Relaxed structures from a DFT study of an N vacancy near the interface of pseudomorphic Al0.25Ga0.75N on GaN(0001)

They can include metastable forms and reference structures, such as a clean host or a free molecule. Learned potentials proposed many of the starting structures, and made any amorphous part.

A periodic cell (Al40Ga280N319, charge +2, net moment 1 μB), relaxed in HSE06:
639
Lattice="12.7344 11.0283 0 -12.7344 11.0283 0 0 0 25.7721" pbc="T T T"
N 0 1.841 0.711
N -4.778 4.595 0.711
N -1.591 4.595 0.711
N 1.588 4.594 0.712
N 4.774 4.586 0.71
N -6.368 7.352 0.666
N -3.186 7.355 0.711
N -0.003 7.353 0.667
N 3.175 7.357 0.71
N 6.366 7.352 0.689
N -11.141 10.108 0.711
N -7.962 10.107 0.711
N -4.775 10.107 0.711
N -1.596 10.108 0.711
N 1.591 10.109 0.711
N 4.766 10.114 0.71
N 7.966 10.114 0.71
N 11.142 10.109 0.711
N -9.552 12.864 0.667
N -6.368 12.866 0.711
N -3.185 12.864 0.667
N -0.002 12.869 0.711
N 3.181 12.868 0.667
N 6.366 12.87 0.712
N 9.551 12.868 0.667
N -4.777 15.614 0.71
N -1.591 15.622 0.712
N 1.588 15.623 0.711
N 4.776 15.623 0.711
N -3.177 18.385 0.71
N 0.001 18.381 0.667
N 3.183 18.383 0.711
Ga -3.185 3.675 1.329
Ga -0.004 3.675 1.342
Ga 3.174 3.662 1.325
Ga -4.782 6.437 1.331
Ga -1.593 6.436 1.33
Ga 1.574 6.433 1.325
Ga 4.754 6.422 1.284
Ga -9.551 9.189 1.344
Ga -6.368 9.183 1.331
Ga -3.186 9.189 1.344
Ga -0.005 9.185 1.329
Ga 3.175 9.195 1.336
Ga 6.366 9.214 1.284
Ga 9.557 9.195 1.336
Ga -11.14 11.947 1.329
Ga -7.965 11.945 1.329
Ga -4.771 11.945 1.329
Ga -1.596 11.947 1.329
Ga 1.593 11.953 1.328
Ga 4.767 11.962 1.326
Ga 7.965 11.962 1.326
Ga 11.139 11.953 1.328
Ga -6.368 14.695 1.336
Ga -3.177 14.69 1.325
Ga 0.002 14.703 1.342
Ga 3.183 14.703 1.33
Ga 6.366 14.71 1.343
Ga -4.757 17.45 1.284
Ga -1.577 17.461 1.325
Ga 1.59 17.464 1.33
Ga 4.78 17.465 1.331
Ga 0.003 20.214 1.329
N -3.185 3.675 3.29
N -0.001 3.676 3.299
N 3.182 3.674 3.291
N -4.779 6.434 3.291
N -1.592 6.434 3.29
N 1.588 6.434 3.291
N 4.764 6.427 3.293
N -9.552 9.19 3.299
N -6.368 9.188 3.291
N -3.185 9.19 3.299
N -0.001 9.188 3.29
N 3.182 9.191 3.299
N 6.366 9.203 3.293
N 9.55 9.191 3.299
N -11.143 11.948 3.29
N -7.962 11.948 3.291
N -4.775 11.948 3.291
N -1.594 11.948 3.29
N 1.592 11.949 3.29
N 4.772 11.95 3.291
N 7.96 11.95 3.292
N 11.14 11.949 3.29
N -6.368 14.704 3.299
N -3.184 14.702 3.291
N -0.001 14.705 3.299
N 3.182 14.703 3.29
N 6.366 14.705 3.299
N -4.766 17.456 3.293
N -1.591 17.462 3.291
N 1.59 17.462 3.291
N 4.776 17.462 3.291
N -0.001 20.217 3.29
Ga 6.366 7.352 3.634
Ga 0 1.837 3.925
Ga -4.776 4.599 3.926
Ga -1.595 4.597 3.925
Ga 1.586 4.593 3.922
Ga 4.771 4.575 3.911
Ga -6.368 7.352 3.93
Ga -3.187 7.351 3.926
Ga -0.01 7.354 3.924
Ga 3.163 7.36 3.911
Ga -11.141 10.109 3.925
Ga -7.959 10.106 3.926
Ga -4.778 10.106 3.926
Ga -1.595 10.109 3.925
Ga 1.58 10.115 3.923
Ga 4.758 10.123 3.911
Ga 7.974 10.123 3.911
Ga 11.152 10.115 3.923
Ga -9.553 12.858 3.925
Ga -6.368 12.854 3.924
Ga -3.183 12.858 3.924
Ga -0.003 12.866 3.925
Ga 3.177 12.873 3.924
Ga 6.366 12.873 3.922
Ga 9.555 12.873 3.925
Ga -4.774 15.603 3.911
Ga -1.589 15.621 3.922
Ga 1.593 15.625 3.925
Ga 4.773 15.627 3.926
Ga -3.166 18.388 3.911
Ga 0.007 18.382 3.925
Ga 3.185 18.38 3.926
N 0.001 1.838 5.883
N -4.776 4.594 5.884
N -1.591 4.597 5.884
N 1.594 4.597 5.883
N 4.782 4.594 5.876
N -6.368 7.352 5.886
N -3.186 7.352 5.884
N -0.004 7.356 5.882
N 3.185 7.36 5.876
N -11.144 10.109 5.883
N -7.959 10.109 5.884
N -4.778 10.109 5.884
N -1.593 10.109 5.883
N 1.592 10.108 5.883
N 4.769 10.103 5.876
N 7.963 10.103 5.876
N 11.139 10.108 5.883
N -9.55 12.862 5.883
N -6.368 12.869 5.884
N -3.187 12.862 5.883
N -0.003 12.866 5.883
N 3.177 12.867 5.883
N 6.366 12.863 5.883
N 9.555 12.867 5.883
N -4.785 15.622 5.876
N -1.597 15.625 5.883
N 1.589 15.625 5.884
N 4.773 15.622 5.884
N -3.188 18.388 5.876
N 0.001 18.384 5.883
N 3.183 18.38 5.884
Ga 3.159 3.65 6.526
Ga -3.183 3.684 6.523
Ga -0.007 3.674 6.523
Ga -4.778 6.434 6.523
Ga -1.601 6.434 6.523
Ga 1.555 6.426 6.526
Ga -9.55 9.189 6.523
Ga -6.368 9.188 6.523
Ga -3.187 9.189 6.523
Ga -0.007 9.194 6.524
Ga 3.167 9.2 6.535
Ga 9.565 9.2 6.535
Ga -11.146 11.942 6.523
Ga -7.959 11.939 6.524
Ga -4.778 11.939 6.524
Ga -1.591 11.942 6.523
Ga 1.585 11.95 6.524
Ga 11.147 11.95 6.523
Ga 4.763 11.982 6.526
Ga 7.969 11.982 6.526
Ga -6.368 14.686 6.536
Ga -3.162 14.678 6.526
Ga 0.005 14.702 6.523
Ga 3.181 14.712 6.523
Ga 6.366 14.713 6.523
Ga -1.558 17.454 6.526
Ga 1.599 17.462 6.523
Ga 4.775 17.462 6.523
Ga 0.004 20.222 6.523
Ga 4.603 6.335 6.591
Ga 6.366 9.388 6.59
Ga -4.606 17.363 6.59
N -3.184 3.676 8.476
N 0.001 3.677 8.478
N 3.186 3.679 8.473
N -4.776 6.432 8.477
N -1.592 6.433 8.476
N 1.594 6.435 8.473
N 4.775 6.434 8.478
N -9.552 9.19 8.479
N -6.368 9.19 8.477
N -3.185 9.19 8.479
N -0.001 9.191 8.476
N 3.182 9.191 8.48
N 6.366 9.19 8.478
N 9.55 9.191 8.48
N -11.144 11.948 8.476
N -7.96 11.948 8.477
N -4.777 11.948 8.477
N -1.593 11.948 8.476
N 1.59 11.947 8.476
N 4.775 11.944 8.473
N 7.957 11.944 8.473
N 11.142 11.947 8.476
N -6.368 14.704 8.481
N -3.188 14.707 8.473
N -0.003 14.706 8.478
N 3.182 14.704 8.476
N 6.366 14.702 8.478
N -4.777 17.462 8.478
N -1.597 17.463 8.473
N 1.59 17.461 8.476
N 4.774 17.46 8.477
N -0.002 20.219 8.476
Ga 0.001 1.838 9.119
Ga -4.775 4.597 9.118
Ga -1.594 4.597 9.119
Ga 1.589 4.594 9.121
Ga 4.774 4.572 9.137
Ga -6.368 7.352 9.115
Ga -3.187 7.351 9.118
Ga -0.008 7.354 9.118
Ga 3.162 7.364 9.137
Ga 6.366 7.353 9.121
Ga -11.142 10.109 9.119
Ga -7.959 10.106 9.118
Ga -4.778 10.106 9.119
Ga -1.595 10.109 9.119
Ga 1.579 10.116 9.123
Ga 4.754 10.122 9.137
Ga 7.978 10.122 9.137
Ga 11.153 10.116 9.122
Ga -9.553 12.86 9.118
Ga -6.368 12.853 9.123
Ga -3.184 12.86 9.118
Ga -0.003 12.866 9.119
Ga 3.178 12.871 9.118
Ga 6.366 12.87 9.122
Ga 9.554 12.871 9.118
Ga -4.776 15.6 9.137
Ga -1.591 15.623 9.121
Ga 1.592 15.625 9.119
Ga 4.773 15.626 9.119
Ga -3.164 18.392 9.137
Ga 0.005 18.382 9.118
Ga 3.184 18.379 9.118
N -0.001 1.835 11.071
N -4.774 4.595 11.072
N -1.595 4.596 11.071
N 1.594 4.597 11.07
N 4.773 4.598 11.075
N -3.184 7.349 11.072
N 3.184 7.35 11.074
N -6.368 7.352 11.066
N 0.001 7.352 11.066
N 6.366 7.352 11.055
N -11.147 10.111 11.072
N -7.958 10.112 11.072
N -4.779 10.112 11.072
N -1.59 10.111 11.072
N 1.59 10.11 11.072
N 4.777 10.109 11.075
N 7.954 10.109 11.075
N 11.142 10.11 11.072
N -9.552 12.868 11.066
N -6.368 12.865 11.073
N -3.185 12.868 11.066
N -0.001 12.864 11.071
N 3.183 12.865 11.066
N 6.366 12.862 11.071
N 9.549 12.865 11.066
N -4.775 15.627 11.075
N -1.597 15.626 11.07
N 1.592 15.624 11.071
N 4.772 15.624 11.072
N -3.187 18.378 11.074
N -0.003 18.38 11.066
N 3.181 18.378 11.072
Ga -3.185 3.675 11.715
Ga -0.003 3.676 11.704
Ga 3.178 3.672 11.719
Ga -4.779 6.435 11.714
Ga -1.592 6.434 11.715
Ga 1.585 6.432 11.719
Ga 4.776 6.434 11.722
Ga -9.552 9.19 11.703
Ga -6.368 9.187 11.714
Ga -3.185 9.19 11.703
Ga -0.003 9.188 11.716
Ga 3.178 9.193 11.711
Ga 6.366 9.189 11.722
Ga 9.553 9.193 11.711
Ga -11.142 11.948 11.715
Ga -7.963 11.947 11.716
Ga -4.774 11.947 11.716
Ga -1.595 11.948 11.715
Ga 1.592 11.95 11.716
Ga 11.14 11.95 11.716
Ga 4.772 11.953 11.719
Ga 7.96 11.953 11.719
Ga -6.368 14.7 11.711
Ga -3.181 14.7 11.719
Ga 0 14.704 11.704
Ga 3.183 14.703 11.715
Ga 6.366 14.707 11.703
Ga -4.778 17.462 11.722
Ga -1.587 17.461 11.719
Ga 1.59 17.462 11.715
Ga 4.776 17.463 11.714
Ga 0 20.216 11.716
N 0 3.676 13.647
N -9.552 9.191 13.647
N -3.185 9.191 13.647
N 3.183 9.19 13.65
N 9.549 9.19 13.65
N -6.368 14.706 13.65
N -0.002 14.705 13.647
N 6.366 14.703 13.648
N -3.184 3.641 13.671
N 3.183 3.643 13.672
N -4.806 6.45 13.671
N -1.562 6.451 13.671
N 1.562 6.451 13.672
N 4.806 6.452 13.671
N -6.368 9.156 13.671
N -0.001 9.156 13.672
N 6.366 9.154 13.671
N -11.113 11.965 13.671
N -7.99 11.966 13.672
N -4.747 11.966 13.672
N -1.624 11.965 13.671
N 1.621 11.964 13.672
N 4.744 11.963 13.672
N 7.988 11.963 13.672
N 11.111 11.964 13.672
N -3.186 14.671 13.672
N 3.182 14.669 13.671
N -4.808 17.48 13.671
N -1.564 17.479 13.672
N 1.559 17.479 13.671
N 4.804 17.478 13.671
N -0.002 20.184 13.672
Ga 0 1.84 14.292
Ga -4.778 4.595 14.291
Ga -1.591 4.595 14.292
Ga 1.588 4.594 14.294
Ga 4.776 4.594 14.296
Al -6.368 7.352 14.277
Ga -3.185 7.354 14.291
Al -0.002 7.353 14.279
Ga 3.182 7.354 14.296
Al 6.366 7.352 14.283
Ga -11.141 10.108 14.292
Ga -7.962 10.108 14.291
Ga -4.775 10.108 14.291
Ga -1.596 10.108 14.292
Ga 1.591 10.109 14.294
Ga 4.772 10.109 14.296
Ga 7.96 10.109 14.296
Ga 11.141 10.109 14.294
Al -9.552 12.865 14.279
Ga -6.368 12.867 14.294
Al -3.185 12.865 14.279
Ga -0.002 12.869 14.292
Al 3.182 12.867 14.279
Ga 6.366 12.869 14.294
Al 9.55 12.867 14.279
Ga -4.778 15.622 14.296
Ga -1.591 15.622 14.294
Ga 1.589 15.623 14.292
Ga 4.776 15.623 14.291
Ga -3.184 18.383 14.296
Al 0 18.381 14.279
Ga 3.183 18.382 14.291
N -0.001 1.873 16.246
N -4.807 4.577 16.245
N -1.563 4.578 16.245
N 1.561 4.578 16.246
N 4.805 4.579 16.247
N -6.368 7.352 16.17
N -3.184 7.387 16.245
N 0 7.352 16.171
N 3.183 7.387 16.247
N 6.366 7.352 16.173
N -11.114 10.092 16.246
N -7.991 10.092 16.245
N -4.746 10.093 16.245
N -1.623 10.092 16.246
N 1.622 10.092 16.247
N 4.745 10.091 16.247
N 7.987 10.091 16.247
N 11.11 10.092 16.247
N -9.552 12.867 16.171
N -6.368 12.902 16.247
N -3.185 12.867 16.171
N -0.001 12.901 16.246
N 3.183 12.866 16.171
N 6.366 12.901 16.247
N 9.549 12.866 16.171
N -4.807 15.607 16.247
N -1.563 15.606 16.246
N 1.56 15.606 16.245
N 4.804 15.606 16.245
N -3.186 18.415 16.247
N -0.002 18.38 16.171
N 3.182 18.416 16.245
Al -0.002 3.676 16.847
Ga -4.784 6.438 16.85
Al -9.552 9.19 16.846
Ga -6.368 9.182 16.85
Al -3.185 9.19 16.846
Al 3.182 9.191 16.849
Al 9.55 9.191 16.849
Al -6.368 14.704 16.849
Al -0.001 14.704 16.847
Al 6.366 14.705 16.847
Ga 4.782 17.466 16.85
Ga -3.185 3.668 16.851
Ga 3.182 3.667 16.852
Ga -1.586 6.437 16.851
Ga 1.583 6.437 16.852
Ga 4.781 6.438 16.854
Ga -0.002 9.182 16.851
Ga 6.366 9.182 16.854
Ga -11.137 11.951 16.851
Ga -7.968 11.951 16.851
Ga -4.769 11.951 16.851
Ga -1.6 11.951 16.851
Ga 1.598 11.952 16.851
Ga 4.767 11.952 16.852
Ga 7.965 11.952 16.852
Ga 11.134 11.952 16.851
Ga -3.184 14.696 16.852
Ga 3.183 14.697 16.851
Ga -4.784 17.466 16.854
Ga -1.585 17.466 16.852
Ga 1.584 17.466 16.851
Ga -0.001 20.21 16.851
N -0.001 3.676 18.739
N -9.552 9.19 18.738
N -3.185 9.19 18.738
N 3.183 9.19 18.741
N 9.549 9.19 18.741
N -6.368 14.705 18.741
N -0.001 14.705 18.738
N 6.366 14.704 18.738
N -3.185 3.639 18.807
N 3.183 3.639 18.808
N -4.809 6.452 18.806
N -1.56 6.452 18.807
N 1.559 6.452 18.808
N 4.807 6.452 18.81
N -6.368 9.153 18.806
N -0.001 9.153 18.807
N 6.366 9.153 18.81
N -11.111 11.966 18.807
N -7.992 11.966 18.807
N -4.744 11.966 18.807
N -1.625 11.966 18.807
N 1.623 11.966 18.807
N 4.742 11.966 18.808
N 7.99 11.966 18.808
N 11.109 11.966 18.807
N -3.185 14.667 18.808
N 3.182 14.667 18.807
N -4.809 17.481 18.81
N -1.561 17.481 18.808
N 1.558 17.48 18.807
N 4.807 17.48 18.806
N -0.001 20.181 18.807
Ga -0.001 1.846 19.41
Ga -4.783 4.592 19.41
Ga -1.587 4.592 19.41
Ga 1.583 4.591 19.41
Ga 4.78 4.591 19.411
Al -6.368 7.352 19.409
Ga -3.185 7.36 19.41
Al -0.002 7.352 19.409
Ga 3.182 7.36 19.411
Al 6.366 7.352 19.412
Ga -11.136 10.105 19.41
Ga -7.967 10.105 19.41
Ga -4.77 10.105 19.41
Ga -1.6 10.105 19.41
Ga 1.596 10.106 19.41
Ga 4.767 10.106 19.411
Ga 7.965 10.106 19.411
Ga 11.136 10.106 19.41
Al -9.552 12.866 19.409
Ga -6.368 12.873 19.41
Al -3.185 12.866 19.409
Ga -0.002 12.874 19.41
Al 3.182 12.867 19.409
Ga 6.366 12.875 19.41
Al 9.55 12.867 19.409
Ga -4.783 15.619 19.411
Ga -1.586 15.619 19.41
Ga 1.584 15.62 19.41
Ga 4.781 15.62 19.41
Ga -3.184 18.388 19.411
Al 0 18.381 19.409
Ga 3.183 18.388 19.41
N -6.368 7.352 21.299
N -0.001 7.352 21.3
N 6.366 7.352 21.306
N -9.552 12.866 21.3
N -3.185 12.866 21.3
N 3.182 12.867 21.3
N 9.55 12.867 21.3
N -0.001 18.381 21.3
N -0.001 1.875 21.369
N -4.809 4.577 21.369
N -1.561 4.577 21.369
N 1.558 4.577 21.37
N 4.806 4.577 21.373
N -3.185 7.389 21.369
N 3.183 7.389 21.373
N -11.111 10.091 21.369
N -7.992 10.091 21.369
N -4.744 10.091 21.369
N -1.625 10.091 21.369
N 1.623 10.091 21.37
N 4.743 10.091 21.373
N 7.99 10.091 21.373
N 11.11 10.091 21.37
N -6.368 12.903 21.37
N -0.001 12.904 21.369
N 6.366 12.904 21.37
N -4.809 15.605 21.373
N -1.56 15.605 21.37
N 1.558 15.605 21.369
N 4.806 15.605 21.369
N -3.185 18.417 21.373
N 3.182 18.418 21.369
Ga -3.185 3.669 21.969
Al -0.002 3.676 21.97
Ga 3.18 3.666 21.968
Ga -4.784 6.438 21.969
Ga -1.587 6.438 21.969
Ga 1.581 6.437 21.967
Ga 4.781 6.437 21.97
Al -9.552 9.19 21.971
Ga -6.368 9.181 21.969
Al -3.185 9.19 21.971
Ga -0.002 9.182 21.969
Al 3.181 9.192 21.969
Ga 6.366 9.183 21.97
Al 9.552 9.192 21.969
Ga -11.137 11.951 21.969
Ga -7.968 11.95 21.969
Ga -4.769 11.95 21.969
Ga -1.6 11.951 21.969
Ga 1.598 11.953 21.969
Ga 4.767 11.955 21.968
Ga 7.966 11.955 21.968
Ga 11.134 11.953 21.969
Al -6.368 14.702 21.969
Ga -3.183 14.694 21.968
Al 0 14.704 21.97
Ga 3.183 14.697 21.969
Al 6.366 14.706 21.971
Ga -4.783 17.465 21.97
Ga -1.583 17.465 21.968
Ga 1.585 17.466 21.969
Ga 4.782 17.466 21.969
Ga 0 20.21 21.969
N -3.185 3.638 23.929
N 3.181 3.635 23.93
N -0.001 3.676 23.867
N -4.811 6.453 23.929
N -1.559 6.453 23.929
N 1.555 6.453 23.929
N 4.808 6.453 23.938
N -9.552 9.19 23.866
N -6.368 9.151 23.929
N -3.185 9.19 23.866
N -0.002 9.151 23.929
N 3.181 9.192 23.867
N 6.366 9.151 23.938
N 9.551 9.192 23.867
N -11.11 11.967 23.929
N -7.995 11.966 23.929
N -4.742 11.966 23.929
N -1.627 11.967 23.929
N 1.625 11.968 23.929
N 4.74 11.969 23.93
N 7.992 11.969 23.93
N 11.107 11.968 23.929
N -6.368 14.702 23.868
N -3.183 14.664 23.929
N -0.001 14.705 23.867
N 3.182 14.666 23.929
N 6.366 14.705 23.867
N -4.811 17.481 23.938
N -1.557 17.481 23.929
N 1.557 17.481 23.929
N 4.809 17.481 23.929
N -0.001 20.179 23.929
Ga 0 1.843 24.525
Ga -4.781 4.594 24.526
Ga -1.589 4.594 24.526
Ga 1.584 4.592 24.524
Ga 4.777 4.586 24.517
Al -6.368 7.352 24.536
Ga -3.186 7.357 24.526
Al -0.005 7.353 24.535
Ga 3.175 7.359 24.517
Al 6.366 7.352 24.533
Ga -11.138 10.106 24.526
Ga -7.964 10.105 24.526
Ga -4.773 10.105 24.526
Ga -1.599 10.106 24.526
Ga 1.59 10.11 24.524
Ga 4.765 10.113 24.517
Ga 7.967 10.113 24.517
Ga 11.142 10.11 24.524
Al -9.552 12.863 24.535
Ga -6.368 12.866 24.524
Al -3.184 12.863 24.535
Ga -0.002 12.872 24.526
Al 3.181 12.869 24.535
Ga 6.366 12.875 24.525
Al 9.551 12.869 24.535
Ga -4.779 15.614 24.517
Ga -1.587 15.62 24.524
Ga 1.587 15.622 24.526
Ga 4.778 15.622 24.526
Ga -3.177 18.387 24.517
Al 0.002 18.381 24.535
Ga 3.184 18.385 24.526
